Relaxed crystal structures

HfFeGe2 (Pbam), relaxed in r2SCAN:
{"group": "Pbam", "cell": {"a": 9.261, "b": 10.084, "c": 7.98}, "sites": [["Hf", "4g", 0.1684, 0.1821, 0], ["Hf", "8i", 0.1717, 0.4525, 0.2468], ["Fe", "4e", 0, 0, 0.2453], ["Fe", "8i", 0.0817, 0.7543, 0.2474], ["Ge", "4g", 0.0394, 0.6185, 0], ["Ge", "4g", 0.1319, 0.9009, 0], ["Ge", "4h", 0.0396, 0.6213, 0.5], ["Ge", "4h", 0.1256, 0.9041, 0.5], ["Ge", "8i", 0.1708, 0.1825, 0.3435]]}

Hf2FeGe2 (C2/m), relaxed in r2SCAN:
{"group": "C2/m", "cell": {"a": 9.986, "b": 3.94, "c": 9.63, "beta": 118.23}, "sites": [["Hf", "4i", 0.0038, 0, 0.3275], ["Hf", "4i", 0.1878, 0, 0.1002], ["Fe", "4i", 0.2851, 0, 0.6338], ["Ge", "4i", 0.3537, 0, 0.4234], ["Ge", "4i", 0.4789, 0, 0.1214]]}

Hf3FeGe3 (C2/m), relaxed in r2SCAN:
{"group": "C2/m", "cell": {"a": 10.03, "b": 3.886, "c": 13.103, "beta": 110.27}, "sites": [["Hf", "4i", 0.0261, 0, 0.3796], ["Hf", "4i", 0.1033, 0, 0.9192], ["Hf", "4i", 0.2434, 0, 0.2263], ["Fe", "4i", 0.2689, 0, 0.5946], ["Ge", "4i", 0.3654, 0, 0.4487], ["Ge", "4i", 0.375, 0, 0.9262], ["Ge", "4i", 0.4708, 0, 0.7644]]}

HfCo4Ge2 (P42/mnm), relaxed in r2SCAN:
{"group": "P4_2/mnm", "cell": {"a": 6.919, "c": 3.877}, "sites": [["Hf", "2a", 0, 0, 0], ["Co", "8i", 0.1441, 0.5974, 0], ["Ge", "4f", 0.2887, 0.2887, 0]]}
